Relaxed surfaces of BrBa2Gd2Co6B6 (P4/nmm)

Miller indices refer to the conventional cell with roughly a = 3.6 Å, c = 41.5 Å. A slab's termination, or an adsorbate's site, needn't be the most stable one. Unless it was free, the lattice is the bulk crystal's, which may come from another functional.

A (001) slab (12 B, 4 Ba, 2 Br, 12 Co and 4 Gd atoms), relaxed in r2SCAN:
34
Lattice="3.6002 0 0 0 3.6002 0 0 0 53.0419" pbc="T T F"
Ba 0.9 0.9 7.962
B 2.7 2.7 9.899
Co 2.7 0.9 10.708
Co 0.9 2.7 10.708
B 0.9 0.9 11.545
Gd 2.7 2.7 13.038
B 0.9 0.9 14.556
Co 2.7 0.9 15.415
Co 0.9 2.7 15.415
B 2.7 2.7 16.279
Gd 0.9 0.9 17.783
B 2.7 2.7 19.278
Co 2.7 0.9 20.114
Co 0.9 2.7 20.114
B 0.9 0.9 20.876
Ba 2.7 2.7 23.007
Br 0.9 0.9 24.918
Br 2.7 2.7 28.124
Ba 0.9 0.9 30.035
B 2.7 2.7 32.166
Co 2.7 0.9 32.928
Co 0.9 2.7 32.928
B 0.9 0.9 33.764
Gd 2.7 2.7 35.259
B 0.9 0.9 36.763
Co 2.7 0.9 37.627
Co 0.9 2.7 37.627
B 2.7 2.7 38.486
Gd 0.9 0.9 40.004
B 2.7 2.7 41.497
Co 2.7 0.9 42.333
Co 0.9 2.7 42.333
B 0.9 0.9 43.143
Ba 2.7 2.7 45.08

A (110) slab (60 B, 20 Ba, 10 Br, 60 Co and 20 Gd atoms, net moment 1.2 μB), relaxed in r2SCAN with the first 46 atoms held:
170
Lattice="5.0914 0 0 0 41.4715 0 0 0 28.5285" pbc="T T F"
Co 1.273 6.426 12.991
Co 3.819 6.426 12.991
Co 1.273 11.122 12.991
Co 3.819 11.122 12.991
Co 1.273 15.824 12.991
Co 3.819 15.824 12.991
Co 1.273 25.647 12.991
Co 3.819 25.647 12.991
Co 1.273 30.349 12.991
Co 3.819 30.349 12.991
Co 1.273 35.045 12.991
Co 3.819 35.045 12.991
Br 2.546 1.616 14.264
Ba 0 3.531 14.264
B 2.546 5.663 14.264
B 0 7.261 14.264
Gd 2.546 8.754 14.264
B 0 10.258 14.264
B 2.546 11.98 14.264
Gd 0 13.499 14.264
B 2.546 14.993 14.264
B 0 16.622 14.264
Ba 2.546 18.621 14.264
Ba 0 22.851 14.264
B 2.546 24.849 14.264
B 0 26.478 14.264
Gd 2.546 27.973 14.264
B 0 29.492 14.264
B 2.546 31.213 14.264
Gd 0 32.717 14.264
B 2.546 34.21 14.264
B 0 35.809 14.264
Ba 2.546 37.941 14.264
Br 0 39.856 14.264
Co 1.273 6.426 15.537
Co 3.819 6.426 15.537
Co 1.273 11.122 15.537
Co 3.819 11.122 15.537
Co 1.273 15.824 15.537
Co 3.819 15.824 15.537
Co 1.273 25.647 15.537
Co 3.819 25.647 15.537
Co 1.273 30.349 15.537
Co 3.819 30.349 15.537
Co 1.273 35.045 15.537
Co 3.819 35.045 15.537
Ba 2.546 16.361 7.589
Br 0 38.341 7.644
Br 2.546 3.127 7.651
Ba 0 5.165 7.868
Co 1.24 26.379 7.89
Co 3.851 26.379 7.89
Ba 2.546 36.307 7.861
Ba 0 23.825 8.059
B 2.546 25.466 9.019
Gd 2.546 9.081 9.091
Gd 0 13.219 9.104
B 0 16.052 9.129
Gd 2.546 28.391 9.06
Gd 0 32.421 9.081
B 2.546 6.304 9.188
B 0 35.189 9.198
B 0 27.277 9.287
B 0 8.15 9.498
B 0 9.88 9.532
B 2.546 14.106 9.503
B 2.546 31.621 9.531
B 2.546 33.333 9.494
B 2.546 12.385 9.55
B 0 29.145 9.573
Co 1.261 6.812 10.412
Co 3.83 6.812 10.412
Co 1.284 15.478 10.394
Co 3.807 15.478 10.394
Co 1.257 25.956 10.413
Co 3.834 25.956 10.413
Co 1.285 34.679 10.415
Co 3.807 34.679 10.415
Co 1.272 11.126 10.472
Co 3.819 11.126 10.472
Co 1.263 30.364 10.484
Co 3.829 30.364 10.484
Ba 2.546 3.649 11.014
Ba 0 18.403 11.042
Ba 0 37.839 11.016
Br 0 1.91 11.224
Br 2.546 39.575 11.225
Ba 2.546 23.101 11.29
B 0 5.861 11.602
B 2.546 16.438 11.612
B 0 25.021 11.601
B 2.546 35.622 11.609
B 2.546 10.261 11.734
B 0 11.982 11.735
B 2.546 29.516 11.736
B 2.546 7.393 11.802
B 0 14.896 11.778
B 2.546 26.528 11.755
B 0 31.237 11.752
B 0 34.082 11.8
Gd 0 28.005 11.899
Gd 0 8.829 11.975
Gd 2.546 13.437 11.976
Gd 2.546 32.659 11.972
Gd 0 28.038 16.585
B 0 5.7 16.814
B 2.546 7.299 16.792
Gd 0 8.762 16.761
B 2.546 10.227 16.775
B 0 12.028 16.769
Gd 2.546 13.499 16.756
B 0 14.952 16.792
B 2.546 16.619 16.812
B 2.546 26.543 16.752
B 2.546 29.468 16.768
B 0 31.188 16.822
Gd 2.546 32.658 16.786
B 0 34.159 16.786
B 2.546 35.738 16.833
B 0 24.927 16.858
Ba 0 18.578 17.068
Ba 2.546 3.473 17.212
Ba 0 37.96 17.228
Br 0 1.787 17.399
Ba 2.546 22.914 17.381
Br 2.546 39.649 17.402
Co 1.272 11.135 18.008
Co 3.819 11.135 18.008
Co 1.257 30.242 18.034
Co 3.834 30.242 18.034
Co 1.274 6.464 18.063
Co 3.817 6.464 18.063
Co 1.272 15.797 18.059
Co 3.82 15.797 18.059
Co 1.255 25.852 18.1
Co 3.836 25.852 18.1
Co 1.272 34.956 18.071
Co 3.819 34.956 18.071
B 0 27.16 18.963
B 0 28.955 19.187
B 0 7.215 19.322
B 0 10.451 19.324
B 2.546 11.847 19.313
B 2.546 15.063 19.329
B 2.546 25.16 19.318
B 2.546 34.166 19.317
B 0 16.409 19.43
Gd 2.546 27.976 19.408
B 2.546 30.887 19.352
B 2.546 5.97 19.462
Gd 2.546 8.866 19.478
Gd 0 13.417 19.465
Gd 0 32.513 19.497
B 0 35.426 19.474
Ba 2.546 18.153 20.325
Br 2.546 2.113 20.374
Br 0 39.271 20.392
Ba 0 3.944 20.453
Co 1.215 30.024 20.505
Co 3.876 30.024 20.505
Ba 2.546 37.433 20.473
Co 1.274 11.154 20.588
Co 3.817 11.154 20.588
Co 1.281 6.724 20.673
Co 3.811 6.724 20.673
Co 1.255 15.616 20.667
Co 3.836 15.616 20.667
Co 1.266 34.649 20.673
Co 3.826 34.649 20.673
Ba 0 24.767 20.84

A (001) slab (12 B, 4 Ba, 2 Br, 12 Co and 4 Gd atoms), relaxed in r2SCAN:
34
Lattice="3.6002 0 0 0 3.6002 0 0 0 54.0397" pbc="T T F"
Br 2.7 2.7 7.898
Ba 0.9 0.9 9.811
B 2.7 2.7 11.944
Co 2.7 0.9 12.706
Co 0.9 2.7 12.706
B 0.9 0.9 13.542
Gd 2.7 2.7 15.036
B 0.9 0.9 16.542
Co 2.7 0.9 17.405
Co 0.9 2.7 17.405
B 2.7 2.7 18.265
Gd 0.9 0.9 19.782
B 2.7 2.7 21.277
Co 2.7 0.9 22.109
Co 0.9 2.7 22.109
B 0.9 0.9 22.909
Ba 2.7 2.7 24.903
Ba 0.9 0.9 29.137
B 2.7 2.7 31.131
Co 2.7 0.9 31.93
Co 0.9 2.7 31.93
B 0.9 0.9 32.763
Gd 2.7 2.7 34.257
B 0.9 0.9 35.775
Co 2.7 0.9 36.634
Co 0.9 2.7 36.634
B 2.7 2.7 37.498
Gd 0.9 0.9 39.003
B 2.7 2.7 40.497
Co 2.7 0.9 41.333
Co 0.9 2.7 41.333
B 0.9 0.9 42.096
Ba 2.7 2.7 44.228
Br 0.9 0.9 46.142

A (112) slab (60 B, 20 Ba, 10 Br, 60 Co and 20 Gd atoms, net moment 0.6 μB), relaxed in r2SCAN with the first 62 atoms held:
170
Lattice="5.0914 0 0 0 41.7829 0 0 0 28.3286" pbc="T T F"
B 2.546 14.416 12.057
Co 1.273 25.146 12.092
Co 3.819 25.146 12.092
B 2.546 35.387 12.067
Co 1.273 5.758 12.276
Co 3.819 5.758 12.276
B 0 16.033 12.255
Ba 0 37.503 12.326
Ba 2.546 18.017 12.499
Br 2.546 39.404 12.56
Co 1.273 29.813 12.665
Co 3.819 29.813 12.665
Co 1.273 10.419 12.848
Co 3.819 10.419 12.848
Br 0 0.828 12.953
Ba 0 22.215 13.014
Ba 2.546 2.729 13.187
Co 1.273 34.474 13.237
Co 3.819 34.474 13.237
B 2.546 24.199 13.258
B 0 4.845 13.447
Co 1.273 15.086 13.421
Co 3.819 15.086 13.421
B 0 25.816 13.456
B 2.546 6.432 13.641
Gd 2.546 27.299 13.638
Gd 0 7.914 13.823
B 0 28.807 13.823
B 2.546 9.406 14.007
B 2.546 30.515 14.033
B 0 11.115 14.216
Gd 0 32.008 14.217
Gd 2.546 12.623 14.401
B 2.546 33.49 14.398
B 0 14.106 14.584
Co 1.273 24.836 14.618
Co 3.819 24.836 14.618
B 0 35.077 14.593
Co 1.273 5.448 14.803
Co 3.819 5.448 14.803
B 2.546 15.723 14.782
Ba 2.546 37.193 14.853
Ba 0 17.707 15.026
Br 0 39.093 15.086
Co 1.273 29.503 15.191
Co 3.819 29.503 15.191
Co 1.273 10.109 15.375
Co 3.819 10.109 15.375
Br 2.546 0.518 15.48
Ba 2.546 21.905 15.541
Ba 0 2.419 15.713
B 0 23.888 15.784
Co 1.273 34.164 15.764
Co 3.819 34.164 15.764
Co 1.273 14.776 15.948
Co 3.819 14.776 15.948
B 2.546 4.535 15.973
B 2.546 25.506 15.983
B 0 6.122 16.168
Gd 0 26.989 16.165
Gd 2.546 7.603 16.35
B 2.546 28.496 16.35
Br 0 3.151 6.571
Ba 0 25.38 6.639
Ba 2.546 5.16 7.033
B 2.546 25.397 8.22
Co 1.325 34.476 8.182
Co 3.767 34.476 8.182
Co 1.23 15.167 8.374
Co 3.862 15.167 8.374
B 0 6.112 8.489
Gd 2.546 28.206 8.549
Gd 0 8.874 8.717
B 0 27.296 8.837
Ba 2.546 37.264 8.852
B 2.546 7.919 9.015
Gd 0 32.324 9.031
Ba 0 17.766 9.052
B 0 28.989 9.096
B 2.546 9.617 9.268
Gd 2.546 12.996 9.265
B 2.546 31.47 9.428
B 2.546 33.392 9.421
B 0 35.15 9.405
Br 0 39.061 9.356
B 0 12.101 9.617
B 0 14.058 9.611
B 2.546 15.909 9.607
Co 1.26 25.806 9.55
Co 3.832 25.806 9.55
Co 1.285 6.462 9.764
Co 3.807 6.462 9.764
Br 2.546 1.5 9.936
Ba 2.546 22.849 9.905
Ba 0 3.251 9.981
Co 1.283 30.136 10.172
Co 3.808 30.136 10.172
Co 1.263 10.764 10.352
Co 3.828 10.764 10.352
B 0 24.704 10.647
Co 1.305 34.583 10.721
Co 3.787 34.583 10.721
B 2.546 5.372 10.826
Co 1.243 15.233 10.894
Co 3.849 15.233 10.894
B 2.546 26.204 10.994
B 0 6.857 11.213
B 2.546 29.118 11.314
Gd 0 27.637 11.365
B 0 9.731 11.493
B 0 30.803 11.521
Gd 2.546 8.269 11.552
B 2.546 11.423 11.709
Gd 2.546 32.287 11.866
B 0 33.773 11.91
Gd 0 12.918 12.054
B 0 9.102 16.54
B 0 30.199 16.519
Gd 2.546 31.641 16.533
B 2.546 10.816 16.709
Gd 0 12.266 16.688
B 0 33.114 16.841
B 2.546 13.75 17.054
Co 1.273 24.547 17.124
Co 3.818 24.547 17.124
B 2.546 34.674 17.168
Co 1.276 5.162 17.311
Co 3.816 5.162 17.311
B 0 15.317 17.346
Co 1.287 29.284 17.677
Co 3.805 29.284 17.677
Co 1.256 9.878 17.863
Co 3.835 9.878 17.863
Ba 2.546 17.191 18.057
Ba 0 36.785 18.071
Co 1.294 33.591 18.253
Co 3.797 33.591 18.253
B 2.546 23.787 18.403
Co 1.252 14.247 18.481
Co 3.839 14.247 18.481
B 0 25.162 18.465
Br 0 0.569 18.63
B 0 4.499 18.627
B 2.546 5.785 18.656
Gd 2.546 26.793 18.827
B 0 28.442 18.869
Gd 0 7.398 19.038
Ba 0 21.94 18.971
B 2.546 30.383 19.019
B 2.546 32.202 19.006
Ba 2.546 2.392 19.124
B 2.546 9.059 19.083
B 0 12.824 19.139
B 0 11.019 19.155
B 0 34.202 19.427
Gd 2.546 11.959 19.471
Gd 0 31.382 19.611
Co 1.294 24.447 19.72
Co 3.798 24.447 19.72
B 2.546 14.742 19.804
Co 1.265 5.102 19.923
Co 3.827 5.102 19.923
Br 2.546 37.547 19.98
Co 1.339 29.086 20.136
Co 3.752 29.086 20.136
Co 1.215 9.791 20.332
Co 3.876 9.791 20.332
Ba 2.546 34.46 21.209
Ba 0 14.581 21.444
Br 0 32.686 22.351

A (110) slab (60 B, 20 Ba, 10 Br, 60 Co and 20 Gd atoms), relaxed in r2SCAN with the first 68 atoms held:
170
Lattice="5.0914 0 0 0 41.4715 0 0 0 27.2556" pbc="T T F"
Co 1.273 6.426 11.719
Co 3.819 6.426 11.719
Co 1.273 11.122 11.719
Co 3.819 11.122 11.719
Co 1.273 15.824 11.719
Co 3.819 15.824 11.719
Co 1.273 25.647 11.719
Co 3.819 25.647 11.719
Co 1.273 30.349 11.719
Co 3.819 30.349 11.719
Co 1.273 35.045 11.719
Co 3.819 35.045 11.719
Br 0 1.616 12.991
Ba 2.546 3.531 12.991
B 0 5.663 12.991
B 2.546 7.261 12.991
Gd 0 8.754 12.991
B 2.546 10.258 12.991
B 0 11.98 12.991
Gd 2.546 13.499 12.991
B 0 14.993 12.991
B 2.546 16.622 12.991
Ba 0 18.621 12.991
Ba 2.546 22.851 12.991
B 0 24.849 12.991
B 2.546 26.478 12.991
Gd 0 27.973 12.991
B 2.546 29.492 12.991
B 0 31.213 12.991
Gd 2.546 32.717 12.991
B 0 34.21 12.991
B 2.546 35.809 12.991
Ba 0 37.941 12.991
Br 2.546 39.856 12.991
Co 1.273 6.426 14.264
Co 3.819 6.426 14.264
Co 1.273 11.122 14.264
Co 3.819 11.122 14.264
Co 1.273 15.824 14.264
Co 3.819 15.824 14.264
Co 1.273 25.647 14.264
Co 3.819 25.647 14.264
Co 1.273 30.349 14.264
Co 3.819 30.349 14.264
Co 1.273 35.045 14.264
Co 3.819 35.045 14.264
Br 2.546 1.616 15.537
Ba 0 3.531 15.537
B 2.546 5.663 15.537
B 0 7.261 15.537
Gd 2.546 8.754 15.537
B 0 10.258 15.537
B 2.546 11.98 15.537
Gd 0 13.499 15.537
B 2.546 14.993 15.537
B 0 16.622 15.537
Ba 2.546 18.621 15.537
Ba 0 22.851 15.537
B 2.546 24.849 15.537
B 0 26.478 15.537
Gd 2.546 27.973 15.537
B 0 29.492 15.537
B 2.546 31.213 15.537
Gd 0 32.717 15.537
B 2.546 34.21 15.537
B 0 35.809 15.537
Ba 2.546 37.941 15.537
Br 0 39.856 15.537
Ba 0 16.302 6.296
Ba 2.546 25.169 6.296
Br 0 3.065 6.409
Br 2.546 38.409 6.41
Ba 2.546 5.069 6.656
Ba 0 36.407 6.659
Gd 0 9.067 7.825
Gd 2.546 13.209 7.824
Gd 0 28.263 7.824
Gd 2.546 32.405 7.825
B 0 6.272 7.932
B 2.546 16.038 7.851
B 0 25.434 7.851
B 2.546 35.201 7.933
B 2.546 8.139 8.227
B 0 14.093 8.231
B 2.546 27.378 8.231
B 0 33.333 8.227
B 2.546 9.87 8.259
B 0 12.374 8.279
B 2.546 29.098 8.279
B 0 31.602 8.259
Co 1.285 6.802 9.142
Co 3.806 6.802 9.142
Co 1.262 15.468 9.119
Co 3.83 15.468 9.119
Co 1.284 26.003 9.119
Co 3.807 26.003 9.119
Co 1.261 34.669 9.142
Co 3.831 34.669 9.142
Co 1.274 11.117 9.2
Co 3.817 11.117 9.2
Co 1.272 30.355 9.2
Co 3.82 30.355 9.2
Ba 0 3.633 9.793
Ba 2.546 18.373 9.799
Ba 0 23.099 9.799
Ba 2.546 37.838 9.796
Br 2.546 1.903 9.889
Br 0 39.569 9.887
B 2.546 5.854 10.332
B 0 16.43 10.336
B 2.546 25.042 10.336
B 0 35.618 10.332
B 0 7.395 10.528
B 0 10.253 10.463
B 2.546 11.978 10.46
B 2.546 14.895 10.506
B 0 26.576 10.506
B 0 29.494 10.46
B 2.546 31.219 10.463
B 2.546 34.076 10.528
Gd 2.546 8.824 10.702
Gd 0 13.434 10.702
Gd 2.546 28.037 10.702
Gd 0 32.648 10.702
Co 1.274 6.433 16.787
Co 3.817 6.433 16.787
Co 1.272 11.128 16.769
Co 3.819 11.128 16.769
Co 1.276 15.826 16.785
Co 3.816 15.826 16.785
Co 1.27 25.645 16.785
Co 3.822 25.645 16.785
Co 1.273 30.344 16.769
Co 3.818 30.344 16.769
Co 1.272 35.038 16.787
Co 3.82 35.038 16.787
B 2.546 7.181 18.058
B 2.546 10.427 18.082
B 0 11.857 18.072
B 0 15.097 18.062
B 2.546 16.458 18.136
B 0 25.014 18.136
B 2.546 26.375 18.062
B 2.546 29.615 18.072
B 0 31.045 18.082
B 0 34.29 18.058
B 0 5.914 18.168
Gd 2.546 13.443 18.24
Gd 0 28.028 18.24
B 2.546 35.557 18.168
Gd 0 8.829 18.252
Gd 2.546 32.643 18.252
Br 0 2.031 18.629
Br 2.546 39.44 18.629
Ba 2.546 3.842 18.91
Ba 0 18.238 18.892
Ba 2.546 23.234 18.892
Ba 0 37.629 18.91
Co 1.272 11.147 19.337
Co 3.819 11.147 19.337
Co 1.273 30.324 19.336
Co 3.818 30.324 19.336
Co 1.266 6.64 19.392
Co 3.825 6.64 19.392
Co 1.291 15.686 19.383
Co 3.8 15.686 19.383
Co 1.254 25.786 19.383
Co 3.837 25.786 19.383
Co 1.279 34.832 19.392
Co 3.812 34.832 19.392

A (112) slab (60 B, 20 Ba, 10 Br, 60 Co and 20 Gd atoms), relaxed in r2SCAN with the first 62 atoms held:
170
Lattice="5.0914 0 0 0 41.7829 0 0 0 28.2498" pbc="T T F"
Gd 2.546 12.623 11.98
B 2.546 33.49 11.977
B 0 14.106 12.162
Co 1.273 24.836 12.197
Co 3.819 24.836 12.197
B 0 35.077 12.172
Co 1.273 5.448 12.381
Co 3.819 5.448 12.381
B 2.546 15.723 12.36
Ba 2.546 37.193 12.431
Ba 0 17.707 12.604
Br 0 39.093 12.665
Co 1.273 29.503 12.77
Co 3.819 29.503 12.77
Co 1.273 10.109 12.953
Co 3.819 10.109 12.953
Br 2.546 0.518 13.058
Ba 2.546 21.905 13.119
Ba 0 2.419 13.292
Co 1.273 34.164 13.342
Co 3.819 34.164 13.342
B 0 23.888 13.363
Co 1.273 14.776 13.526
Co 3.819 14.776 13.526
B 2.546 4.535 13.552
B 2.546 25.506 13.561
B 0 6.122 13.746
Gd 0 26.989 13.743
Gd 2.546 7.603 13.928
B 2.546 28.496 13.928
B 0 9.096 14.112
B 0 30.205 14.138
B 2.546 10.805 14.321
Gd 2.546 31.698 14.322
Gd 0 12.313 14.506
B 0 33.18 14.503
B 2.546 13.796 14.689
Co 1.273 24.526 14.723
Co 3.819 24.526 14.723
B 2.546 34.766 14.698
Co 1.273 5.137 14.908
Co 3.819 5.137 14.908
B 0 15.413 14.887
Ba 0 36.883 14.958
Ba 2.546 17.396 15.131
Br 2.546 38.783 15.191
Co 1.273 29.193 15.296
Co 3.819 29.193 15.296
Co 1.273 9.798 15.48
Co 3.819 9.798 15.48
Br 0 0.208 15.585
Ba 0 21.595 15.646
Ba 2.546 2.108 15.818
B 2.546 23.578 15.889
Co 1.273 33.854 15.869
Co 3.819 33.854 15.869
B 0 4.225 16.078
Co 1.273 14.465 16.053
Co 3.819 14.465 16.053
B 0 25.195 16.088
B 2.546 5.811 16.273
Gd 2.546 26.678 16.27
Br 2.546 6.919 5.781
Ba 2.546 25.076 6.743
Ba 0 5.144 6.935
Co 1.206 10.521 8.002
Co 3.885 10.521 8.002
Br 0 2.055 8.176
B 0 25.095 8.323
Co 1.221 34.175 8.276
Co 3.87 34.175 8.276
Co 1.253 15.163 8.424
Co 3.839 15.163 8.424
Gd 2.546 8.222 8.522
B 2.546 5.405 8.717
Gd 0 27.903 8.653
B 2.546 26.992 8.941
Ba 0 36.942 8.945
B 0 7.403 9.135
B 0 9.219 9.115
Gd 2.546 32.024 9.14
Ba 2.546 17.684 9.174
B 2.546 28.683 9.202
B 2.546 11.167 9.266
Gd 0 12.817 9.312
Br 2.546 38.789 9.447
B 0 31.166 9.531
B 0 33.091 9.517
B 2.546 34.86 9.494
B 2.546 14.451 9.679
B 0 15.823 9.74
Co 1.286 25.502 9.654
Co 3.806 25.502 9.654
Co 1.252 6.017 9.892
Co 3.84 6.017 9.892
Ba 0 22.547 10.015
Ba 2.546 2.835 10.078
Co 1.262 29.832 10.276
Co 3.829 29.832 10.276
Co 1.263 10.315 10.457
Co 3.828 10.315 10.457
B 2.546 24.4 10.751
Co 1.238 34.291 10.812
Co 3.853 34.291 10.812
B 0 4.934 10.977
Co 1.272 15.063 11.02
Co 3.82 15.063 11.02
B 0 25.894 11.1
B 2.546 6.497 11.303
B 0 28.812 11.418
Gd 2.546 27.33 11.468
Gd 0 7.97 11.609
B 2.546 9.408 11.625
B 2.546 30.494 11.625
B 0 11.082 11.767
Gd 0 31.986 11.967
Gd 0 7.316 16.283
B 0 28.219 16.483
B 2.546 8.807 16.625
B 2.546 29.893 16.625
Gd 0 31.331 16.641
B 0 10.489 16.832
Gd 2.546 11.971 16.781
B 2.546 32.804 16.946
B 0 13.407 17.15
Co 1.272 24.238 17.23
Co 3.82 24.238 17.23
B 0 34.367 17.272
Co 1.238 5.01 17.438
Co 3.853 5.01 17.438
B 2.546 14.901 17.499
Co 1.263 28.987 17.793
Co 3.828 28.987 17.793
Co 1.262 9.469 17.974
Co 3.829 9.469 17.974
Ba 0 16.754 18.235
Ba 2.546 36.466 18.172
Co 1.252 33.284 18.358
Co 3.84 33.284 18.358
B 0 23.478 18.51
Co 1.286 13.8 18.596
Co 3.806 13.8 18.596
B 2.546 24.851 18.571
B 0 6.21 18.733
B 0 8.135 18.719
Br 2.546 0.512 18.802
B 2.546 4.441 18.755
Gd 0 26.484 18.938
B 2.546 10.618 19.048
B 2.546 28.134 18.983
Gd 2.546 7.277 19.11
Ba 2.546 21.617 19.076
B 0 30.082 19.135
B 0 31.898 19.115
Ba 0 2.359 19.305
B 2.546 12.31 19.309
B 2.546 33.896 19.533
Gd 0 11.399 19.597
Gd 2.546 31.08 19.728
Co 1.253 24.138 19.825
Co 3.839 24.138 19.825
B 0 14.206 19.927
Co 1.221 5.126 19.974
Co 3.87 5.126 19.974
Br 0 37.246 20.074
Co 1.206 28.78 20.248
Co 3.885 28.78 20.248
Ba 0 34.157 21.315
Ba 2.546 14.226 21.507
Br 2.546 32.382 22.469

A (111) slab (60 B, 20 Ba, 10 Br, 60 Co and 20 Gd atoms, net moment 0.3 μB), relaxed in r2SCAN with the first 60 atoms held:
170
Lattice="5.0914 0 0 2.5457 41.5496 0 0 0 28.3991" pbc="T T F"
Co 3.819 34.668 11.946
Co 6.364 34.668 11.946
B 5.091 14.575 11.988
B 2.546 16.201 12.088
Ba 5.091 18.196 12.21
Ba 2.546 22.418 12.469
B 5.091 24.412 12.592
Co 1.273 5.946 12.734
Co 3.819 5.946 12.734
B 2.546 26.039 12.692
Gd 5.091 27.53 12.783
B 2.546 29.046 12.876
Co 1.273 10.633 13.021
Co 3.819 10.633 13.021
B 5.091 30.765 12.982
Gd 2.546 32.266 13.074
B 5.091 33.756 13.165
Co 1.273 15.326 13.309
Co 3.819 15.326 13.309
B 2.546 35.352 13.263
Ba 5.091 37.48 13.394
Br 2.546 39.391 13.511
Br 2.546 1.067 13.709
Ba 5.091 2.978 13.827
Co 3.819 25.131 13.911
Co 6.364 25.131 13.911
B 2.546 5.106 13.957
B 5.091 6.702 14.055
Gd 2.546 8.192 14.147
B 5.091 9.693 14.239
Co 3.819 29.825 14.199
Co 6.364 29.825 14.199
B 2.546 11.411 14.344
Gd 5.091 12.928 14.437
B 2.546 14.419 14.529
Co 3.819 34.512 14.487
Co 6.364 34.512 14.487
B 5.091 16.045 14.629
Ba 2.546 18.04 14.751
Ba 5.091 22.262 15.01
B 2.546 24.256 15.133
B 5.091 25.883 15.233
Co 1.273 5.79 15.275
Co 3.819 5.79 15.275
Gd 2.546 27.374 15.324
B 5.091 28.89 15.417
B 2.546 30.609 15.523
Co 1.273 10.477 15.562
Co 3.819 10.477 15.562
Gd 5.091 32.11 15.615
B 2.546 33.6 15.706
B 5.091 35.196 15.804
Co 1.273 15.171 15.85
Co 3.819 15.171 15.85
Ba 2.546 37.324 15.935
Br 5.091 39.235 16.052
Br 5.091 0.911 16.25
Ba 2.546 2.822 16.368
Co 3.819 24.975 16.452
Co 6.364 24.975 16.452
Br 2.547 34.092 5.168
Ba 5.092 35.785 6.568
Br 2.546 2.703 7.308
Ba 5.091 4.718 7.604
Gd 2.546 32.539 7.737
Co 1.209 10.715 8.058
Co 3.882 10.715 8.058
Co 1.253 15.412 8.199
Co 3.838 15.412 8.199
B 5.094 31.66 8.254
B 2.546 35.313 8.299
Br 5.091 38.656 8.271
B 5.091 33.35 8.417
Ba 2.546 17.953 8.817
Co 3.804 25.609 8.809
Co 6.384 25.607 8.812
B 2.546 5.779 9.015
Gd 2.546 8.565 8.966
Ba 5.094 23.015 9.145
Gd 5.091 13.128 9.226
Co 3.861 30.368 9.195
Co 6.32 30.369 9.189
B 5.091 9.515 9.267
B 2.546 11.482 9.273
B 5.091 7.706 9.384
Co 3.825 34.577 9.398
Co 6.358 34.577 9.397
B 2.546 14.763 9.492
B 5.091 16.147 9.476
B 2.548 24.75 10.007
Gd 2.544 27.744 10.066
Ba 2.545 37.672 10.052
Co 1.252 6.353 10.202
Co 3.839 6.353 10.202
B 5.093 26.113 10.169
B 5.091 29.335 10.31
Co 1.257 10.712 10.527
Co 3.834 10.712 10.527
B 2.539 30.925 10.487
Br 5.091 1.376 10.652
Ba 2.546 3.155 10.696
B 2.545 33.835 10.701
B 5.091 35.429 10.663
Co 1.273 15.458 10.794
Co 3.818 15.458 10.794
Gd 5.092 32.351 10.77
B 5.091 5.36 11.359
Co 3.817 25.293 11.394
Co 6.368 25.293 11.393
B 2.546 6.946 11.594
B 2.546 9.838 11.732
Co 3.816 29.949 11.68
Co 6.363 29.946 11.68
Gd 5.091 8.415 11.818
B 5.091 11.559 11.796
Gd 2.546 13.048 11.911
Gd 5.091 8.074 16.516
B 5.091 5.087 16.616
B 2.546 6.583 16.556
Gd 2.546 12.736 16.725
Co 3.82 29.7 16.716
Co 6.364 29.699 16.715
B 2.546 9.576 16.771
B 5.091 11.272 16.857
B 5.091 14.18 17.008
Co 3.821 34.345 17.006
Co 6.362 34.345 17.006
B 2.546 15.699 17.263
Gd 5.092 27.277 17.632
B 5.091 24.211 17.743
B 2.546 25.802 17.719
Co 1.256 5.919 17.844
Co 3.835 5.919 17.844
Ba 5.091 17.61 17.913
B 2.546 28.71 17.902
Co 1.263 10.338 18.067
Co 3.828 10.338 18.067
Ba 2.545 22.218 18.122
B 5.092 30.36 18.065
B 5.091 33.496 18.225
Co 1.285 14.673 18.424
Co 3.807 14.673 18.424
Gd 2.545 31.881 18.354
B 2.546 34.783 18.411
B 5.091 9.067 18.905
Co 3.823 25.044 19.037
Co 6.36 25.044 19.037
B 5.091 7.189 19.059
B 2.546 11.538 19.083
Br 2.545 38.63 19.105
B 2.546 5.43 19.207
B 2.546 13.242 19.233
Co 3.881 29.29 19.173
Co 6.303 29.291 19.174
Ba 5.091 36.79 19.272
Gd 2.546 8.278 19.398
Br 2.546 1.53 19.47
Gd 5.091 12.346 19.584
Co 3.815 33.987 19.593
Co 6.368 33.987 19.592
B 5.091 15.162 19.725
Ba 5.091 3.377 19.845
B 5.092 26.301 20.019
B 5.092 28.002 20.143
B 2.546 24.366 20.257
Co 1.219 6.187 20.373
Co 3.872 6.187 20.373
Gd 2.546 27.182 20.479
Ba 2.546 15.351 21.283
Ba 5.092 23.896 21.735
